Relaxed structures: Im-3m W(110) on P-3m1 BaMg2Sb2(0001)

17 cells of W(110) on 6 of BaMg2Sb2(0001), with [2-21] along [11-20]; the film is strained by +1.1% and −2.3% in the plane and +0.6% along its normal. The learned potential PET-MAD placed the film on the substrate, for up to three pairs of terminations. DFT then relaxed up to 6 Å on each side of the interface, with the rest of the substrate held and the rest of the film rigid, and the same atoms of each slab alone.

The interface (Ba18Mg36Sb36W102), relaxed in r2SCAN+rVV10:
192
Lattice="-9.5518 0 0 2.3879 -12.4081 0 0 0 50.4" pbc="T T F"
Mg -4.78 -11.027 7.508
Mg -0.004 -11.027 7.508
Mg -7.168 -6.891 7.508
Mg -2.392 -6.891 7.508
Mg -4.78 -2.755 7.508
Mg -0.004 -2.755 7.508
Sb -7.166 -9.65 8.041
Sb -2.39 -9.65 8.041
Sb -4.778 -5.514 8.041
Sb -0.002 -5.514 8.041
Sb -7.166 -1.378 8.041
Sb -2.39 -1.378 8.041
Ba -7.162 -12.405 10.346
Ba -2.387 -12.405 10.346
Ba -4.774 -8.269 10.346
Ba 0.001 -8.269 10.346
Ba -7.162 -4.133 10.346
Ba -2.387 -4.133 10.346
Sb -4.776 -11.029 12.529
Sb 0 -11.029 12.529
Sb -7.164 -6.893 12.529
Sb -2.388 -6.893 12.529
Sb -4.776 -2.757 12.529
Sb 0 -2.757 12.529
Mg -7.164 -9.651 13.406
Mg -2.388 -9.651 13.406
Mg -4.776 -5.515 13.406
Mg 0 -5.515 13.406
Mg -7.164 -1.379 13.406
Mg -2.388 -1.379 13.406
Mg -4.776 -11.029 15.424
Mg 0 -11.029 15.424
Mg -7.164 -6.893 15.424
Mg -2.388 -6.893 15.424
Mg -4.776 -2.757 15.424
Mg 0 -2.757 15.424
Sb -7.164 -9.651 16.302
Sb -2.388 -9.651 16.302
Sb -4.776 -5.515 16.302
Sb 0 -5.515 16.302
Sb -7.164 -1.379 16.302
Sb -2.388 -1.379 16.302
Ba -4.776 -8.272 18.49
Ba 0 -8.272 18.49
Ba -7.164 -4.136 18.49
Ba -2.388 -4.136 18.49
Ba -4.776 0 18.49
Ba 0 0 18.49
Sb -4.776 -11.029 20.677
Sb 0 -11.029 20.677
Sb -7.164 -6.893 20.677
Sb -2.388 -6.893 20.677
Sb -4.776 -2.757 20.677
Sb 0 -2.757 20.677
Mg -7.164 -9.651 21.555
Mg -2.388 -9.651 21.555
Mg -4.776 -5.515 21.555
Mg 0 -5.515 21.555
Mg -7.164 -1.379 21.555
Mg -2.388 -1.379 21.555
Mg -4.776 -11.029 23.573
Mg 0 -11.029 23.573
Mg -7.164 -6.893 23.573
Mg -2.388 -6.893 23.573
Mg -4.776 -2.757 23.573
Mg 0 -2.757 23.573
Sb -7.164 -9.651 24.451
Sb -2.388 -9.651 24.451
Sb -4.776 -5.515 24.451
Sb 0 -5.515 24.451
Sb -7.164 -1.379 24.451
Sb -2.388 -1.379 24.451
Ba -7.08 -3.889 26.542
Ba -0.212 -8.462 26.599
Ba -4.684 -8.327 26.575
Ba -7.121 -12.39 26.718
Ba -2.339 -4.247 26.716
Ba -4.609 -0.021 26.727
Sb -7.315 -6.829 27.685
Sb -5.189 -10.722 29.182
Sb -4.611 -2.859 29.205
Sb 0.224 -11.091 29.412
Mg -2.539 -9.811 29.428
Sb -2.596 -6.813 29.422
Mg -5.578 -5.68 29.429
Sb -8.805 -2.965 29.43
Mg -7.329 -8.806 29.501
Mg 0.345 -5.938 29.485
Mg -2.013 -1.726 29.474
Mg -6.689 -0.909 29.489
W -3.894 -11.344 31.737
W -6.567 -12.047 31.774
W -1.285 -10.584 31.819
W 1.373 -9.887 31.837
W -5.46 -9.133 31.761
W -0.106 -7.69 31.805
W -6.996 -6.932 31.781
W -4.32 -6.204 31.823
W -1.653 -5.472 31.81
W -8.505 -4.696 31.83
W -5.829 -3.992 31.751
W -3.184 -3.295 31.767
W -0.595 -2.523 31.828
W -4.777 -1.124 31.754
W -2.773 -8.391 31.857
W -7.485 -1.865 31.892
W -2.073 -0.319 31.86
W -1.815 -12.049 34.013
W 0.866 -11.318 34.043
W -6.023 -10.585 33.982
W -3.357 -9.868 34.021
W -0.682 -9.122 34.025
W -7.552 -8.385 34.007
W -4.887 -7.669 34.013
W -2.223 -6.93 34.029
W 0.439 -6.213 34.008
W -6.438 -5.483 33.999
W -3.768 -4.744 34.006
W -1.103 -4.014 34.027
W -7.981 -3.294 34.043
W -5.32 -2.555 34.002
W -2.658 -1.834 34.024
W 0.013 -1.088 34.032
W -6.859 -0.361 34.013
W -6.577 -12.042 36.263
W -3.917 -11.312 36.258
W -1.245 -10.588 36.264
W 1.431 -9.852 36.266
W -5.457 -9.124 36.259
W -2.784 -8.397 36.266
W -0.118 -7.667 36.263
W -7.001 -6.936 36.256
W -4.334 -6.208 36.26
W -1.664 -5.477 36.267
W -8.545 -4.751 36.266
W -5.875 -4.02 36.261
W -3.214 -3.287 36.263
W -0.542 -2.558 36.266
W -7.422 -1.825 36.268
W -4.759 -1.098 36.265
W -2.088 -0.372 36.271
W -1.804 -12.046 38.508
W 0.865 -11.316 38.508
W -6.018 -10.586 38.508
W -3.349 -9.856 38.508
W -0.681 -9.126 38.508
W -7.563 -8.396 38.508
W -4.895 -7.667 38.508
W -2.226 -6.937 38.508
W 0.443 -6.207 38.508
W -6.44 -5.477 38.508
W -3.771 -4.747 38.508
W -1.102 -4.017 38.508
W -7.985 -3.287 38.508
W -5.316 -2.557 38.508
W -2.647 -1.827 38.508
W 0.022 -1.098 38.508
W -6.861 -0.368 38.508
W -6.581 -12.046 40.745
W -3.912 -11.316 40.745
W -1.243 -10.586 40.745
W 1.426 -9.856 40.745
W -5.457 -9.126 40.745
W -2.788 -8.396 40.745
W -0.119 -7.666 40.745
W -7.002 -6.936 40.745
W -4.333 -6.206 40.745
W -1.664 -5.476 40.745
W -8.547 -4.747 40.745
W -5.878 -4.017 40.745
W -3.21 -3.287 40.745
W -0.541 -2.557 40.745
W -7.424 -1.827 40.745
W -4.755 -1.097 40.745
W -2.086 -0.367 40.745
W -1.807 -12.044 42.907
W 0.862 -11.314 42.907
W -6.021 -10.585 42.907
W -3.352 -9.855 42.907
W -0.684 -9.125 42.907
W -7.566 -8.395 42.907
W -4.897 -7.665 42.907
W -2.229 -6.935 42.907
W 0.44 -6.205 42.907
W -6.443 -5.475 42.907
W -3.774 -4.745 42.907
W -1.105 -4.016 42.907
W -7.988 -3.286 42.907
W -5.319 -2.556 42.907
W -2.65 -1.826 42.907
W 0.019 -1.096 42.907
W -6.864 -0.366 42.907

The strained slab of Im-3m W(110) alone (W102), relaxed in r2SCAN+rVV10:
102
Lattice="-9.5518 0 0 2.3879 -12.4081 0 0 0 25.6" pbc="T T F"
W -6.566 -12.047 7.248
W -3.897 -11.317 7.248
W -1.228 -10.587 7.248
W 1.441 -9.857 7.248
W -5.442 -9.127 7.248
W -2.773 -8.397 7.248
W -0.104 -7.667 7.248
W -6.987 -6.937 7.248
W -4.318 -6.207 7.248
W -1.65 -5.478 7.248
W -8.533 -4.748 7.248
W -5.864 -4.018 7.248
W -3.195 -3.288 7.248
W -0.526 -2.558 7.248
W -7.409 -1.828 7.248
W -4.74 -1.098 7.248
W -2.071 -0.368 7.248
W -1.79 -12.046 9.424
W 0.879 -11.316 9.424
W -6.004 -10.587 9.424
W -3.335 -9.857 9.424
W -0.666 -9.127 9.424
W -7.549 -8.397 9.424
W -4.88 -7.667 9.424
W -2.211 -6.937 9.424
W 0.457 -6.207 9.424
W -6.426 -5.477 9.424
W -3.757 -4.747 9.424
W -1.088 -4.018 9.424
W -7.971 -3.288 9.424
W -5.302 -2.558 9.424
W -2.633 -1.828 9.424
W 0.036 -1.098 9.424
W -6.847 -0.368 9.424
W -6.566 -12.046 11.683
W -3.897 -11.316 11.683
W -1.228 -10.587 11.683
W 1.441 -9.857 11.683
W -5.442 -9.127 11.683
W -2.773 -8.397 11.683
W -0.104 -7.667 11.683
W -6.987 -6.937 11.683
W -4.318 -6.207 11.683
W -1.649 -5.477 11.683
W -8.532 -4.747 11.683
W -5.863 -4.018 11.683
W -3.194 -3.288 11.683
W -0.525 -2.558 11.683
W -7.408 -1.828 11.683
W -4.739 -1.098 11.683
W -2.071 -0.368 11.683
W -1.789 -12.046 13.926
W 0.88 -11.317 13.926
W -6.003 -10.587 13.926
W -3.334 -9.857 13.926
W -0.666 -9.127 13.926
W -7.548 -8.397 13.926
W -4.88 -7.667 13.926
W -2.211 -6.937 13.926
W 0.458 -6.207 13.926
W -6.425 -5.478 13.926
W -3.756 -4.748 13.926
W -1.087 -4.018 13.926
W -7.97 -3.288 13.926
W -5.301 -2.558 13.926
W -2.632 -1.828 13.926
W 0.037 -1.098 13.926
W -6.846 -0.368 13.926
W -6.566 -12.046 16.163
W -3.897 -11.316 16.163
W -1.228 -10.586 16.163
W 1.441 -9.856 16.163
W -5.442 -9.126 16.163
W -2.773 -8.396 16.163
W -0.104 -7.667 16.163
W -6.987 -6.937 16.163
W -4.318 -6.207 16.163
W -1.649 -5.477 16.163
W -8.532 -4.747 16.163
W -5.864 -4.017 16.163
W -3.195 -3.287 16.163
W -0.526 -2.557 16.163
W -7.409 -1.827 16.163
W -4.74 -1.098 16.163
W -2.071 -0.368 16.163
W -1.792 -12.045 18.325
W 0.877 -11.315 18.325
W -6.006 -10.585 18.325
W -3.337 -9.855 18.325
W -0.668 -9.125 18.325
W -7.551 -8.395 18.325
W -4.882 -7.665 18.325
W -2.214 -6.935 18.325
W 0.455 -6.206 18.325
W -6.428 -5.476 18.325
W -3.759 -4.746 18.325
W -1.09 -4.016 18.325
W -7.973 -3.286 18.325
W -5.304 -2.556 18.325
W -2.635 -1.826 18.325
W 0.034 -1.096 18.325
W -6.849 -0.366 18.325
